Relaxed structures: P42/mnm SnO2(110) on P63/mmc Sc2O2S(0001)

2 cells of SnO2(110) on 4 of Sc2O2S(0001), with [001] along [1-100]; the film is strained by +5.0% and −4.7% in the plane and +0.6% along its normal. The learned potential PET-MAD placed the film on the substrate, for up to three pairs of terminations. DFT then relaxed up to 6 Å on each side of the interface, with the rest of the substrate held and the rest of the film rigid, and the same atoms of each slab alone.

The interface (72 O, 12 S, 24 Sc and 24 Sn atoms), relaxed in r2SCAN+rVV10:
132
Lattice="0 6.1096 0 -7.0548 0 0 0 0 51.84" pbc="T T F"
O -3.53 2.038 6.587
O -0.003 2.038 6.587
O -5.294 5.092 6.587
O -1.766 5.092 6.587
Sc -5.295 1.018 7.163
Sc -1.768 1.018 7.163
Sc -3.532 4.072 7.163
Sc -0.004 4.072 7.163
S -5.295 3.054 8.946
S -1.768 3.054 8.946
S -3.531 6.109 8.946
S -0.004 6.109 8.946
Sc -5.295 1.016 10.735
Sc -1.767 1.016 10.735
Sc -3.531 4.071 10.735
Sc -0.003 4.071 10.735
O -3.531 2.036 11.25
O -0.004 2.036 11.25
O -5.295 5.091 11.25
O -1.768 5.091 11.25
O -5.291 1.018 12.881
O -1.764 1.018 12.881
O -3.527 4.073 12.881
O 0 4.073 12.881
Sc -3.527 2.036 13.404
Sc 0 2.036 13.404
Sc -5.291 5.091 13.404
Sc -1.764 5.091 13.404
S -3.527 0 15.197
S 0 0 15.197
S -5.291 3.055 15.197
S -1.764 3.055 15.197
Sc -3.527 2.036 16.989
Sc 0 2.036 16.989
Sc -5.291 5.091 16.989
Sc -1.764 5.091 16.989
O -5.291 1.018 17.513
O -1.764 1.018 17.513
O -3.527 4.073 17.513
O 0 4.073 17.513
O -3.522 2.034 19.138
O -5.297 5.088 19.138
O -0.004 2.03 19.152
O -1.76 5.085 19.152
Sc -5.29 1.014 19.654
Sc -1.763 1.015 19.673
Sc -3.529 4.069 19.654
Sc 0 4.069 19.673
S -3.543 0.011 21.439
S -5.276 3.066 21.439
S -1.768 3.014 21.497
S -7.05 6.069 21.497
Sc -5.272 1.016 23.157
Sc -3.546 4.07 23.158
Sc -1.737 0.998 23.383
Sc -0.026 4.053 23.384
O -6.919 2.058 23.69
O -1.899 5.113 23.69
O -3.62 1.977 23.969
O -5.197 5.031 23.97
O -1.172 0.946 25.519
O -0.591 4 25.52
O -5.724 2.461 26.68
Sn -0.87 2.481 26.743
O -3.094 5.516 26.68
Sn -0.893 5.536 26.743
Sn -4.296 1.024 26.819
O -3.061 2.625 26.789
Sn -4.523 4.079 26.818
O -5.757 5.68 26.79
O -0.895 0.966 28.126
O -0.868 4.021 28.126
O -4.362 0.99 28.875
O -4.454 4.045 28.875
Sn -0.885 0.979 30.191
O -6.552 2.502 30.205
Sn -4.403 2.514 30.218
O -2.262 2.512 30.216
Sn -0.876 4.034 30.191
O -6.554 5.566 30.213
Sn -4.413 5.569 30.218
O -2.265 5.556 30.206
O -4.409 0.984 31.541
O -4.409 4.039 31.541
O -0.878 0.984 32.278
O -0.878 4.039 32.278
Sn -4.406 0.985 33.599
O -5.782 2.505 33.601
O -3.029 2.521 33.596
Sn -0.877 2.512 33.599
Sn -4.406 4.04 33.599
O -5.782 5.56 33.601
O -3.029 5.575 33.596
Sn -0.877 5.567 33.599
O -0.882 0.984 34.92
O -0.882 4.039 34.92
O -4.406 0.984 35.657
O -4.406 4.039 35.657
Sn -0.878 0.985 36.978
O -6.557 2.521 36.975
Sn -4.404 2.512 36.978
O -2.255 2.505 36.98
Sn -0.878 4.04 36.978
O -6.557 5.575 36.975
Sn -4.404 5.567 36.978
O -2.255 5.56 36.98
O -4.409 0.984 38.298
O -4.409 4.039 38.298
O -0.878 0.984 39.036
O -0.878 4.039 39.036
Sn -0.881 2.511 40.334
Sn -0.881 5.566 40.334
Sn -4.409 0.985 40.42
O -5.796 2.513 40.376
O -3.02 2.513 40.372
Sn -4.409 4.04 40.42
O -5.796 5.567 40.376
O -3.02 5.568 40.372
O -0.884 0.984 41.678
O -0.884 4.039 41.678
O -4.407 0.983 42.489
O -4.407 4.038 42.489
Sn -0.882 0.984 43.692
Sn -0.882 4.039 43.692
O -6.63 2.511 43.944
Sn -4.408 2.512 43.935
O -2.188 2.511 43.947
O -6.63 5.566 43.944
Sn -4.408 5.567 43.935
O -2.188 5.566 43.947
O -4.413 0.985 45.156
O -4.413 4.04 45.156

The strained slab of P42/mnm SnO2(110) alone (48 O and 24 Sn atoms), relaxed in r2SCAN+rVV10:
72
Lattice="0 6.1096 0 -7.0548 0 0 0 0 33.6" pbc="T T F"
O -0.881 0.949 6.935
O -0.881 4.004 6.935
O -5.714 2.476 8.155
O -3.102 2.476 8.155
Sn -0.88 2.476 8.154
O -5.714 5.531 8.155
O -3.102 5.531 8.155
Sn -0.88 5.531 8.154
Sn -4.407 0.949 8.399
Sn -4.408 4.004 8.399
O -0.88 0.949 9.605
O -0.88 4.004 9.605
O -4.406 0.949 10.41
O -4.406 4.004 10.41
Sn -0.879 0.949 11.666
O -6.543 2.476 11.716
O -2.269 2.476 11.717
Sn -0.879 4.003 11.666
O -6.543 5.531 11.715
O -2.269 5.531 11.717
Sn -4.406 2.477 11.755
Sn -4.406 5.531 11.755
O -4.407 0.949 13.052
O -4.407 4.004 13.052
O -0.876 0.949 13.79
O -0.876 4.003 13.79
Sn -4.403 0.95 15.11
O -5.78 2.47 15.112
O -3.027 2.485 15.107
Sn -0.874 2.477 15.11
Sn -4.403 4.005 15.11
O -5.78 5.525 15.112
O -3.027 5.54 15.107
Sn -0.874 5.531 15.11
O -0.879 0.949 16.431
O -0.879 4.004 16.431
O -4.403 0.949 17.169
O -4.403 4.003 17.169
Sn -0.875 0.95 18.489
O -6.554 2.485 18.486
Sn -4.402 2.477 18.489
O -2.252 2.47 18.491
Sn -0.875 4.005 18.489
O -6.554 5.54 18.486
Sn -4.402 5.531 18.489
O -2.252 5.525 18.491
O -4.407 0.949 19.81
O -4.407 4.004 19.81
O -0.876 0.949 20.547
O -0.876 4.003 20.547
Sn -0.878 2.476 21.846
Sn -0.878 5.531 21.846
Sn -4.406 0.95 21.931
O -5.794 2.477 21.887
O -3.018 2.478 21.883
Sn -4.406 4.005 21.931
O -5.794 5.532 21.887
O -3.018 5.533 21.883
O -0.881 0.949 23.189
O -0.881 4.003 23.189
O -4.404 0.948 24
O -4.404 4.003 24
Sn -0.88 0.949 25.203
Sn -0.88 4.003 25.203
Sn -4.405 2.477 25.447
Sn -4.405 5.532 25.447
O -6.627 2.476 25.455
O -2.186 2.476 25.458
O -6.627 5.531 25.455
O -2.186 5.53 25.458
O -4.41 0.95 26.667
O -4.41 4.005 26.667
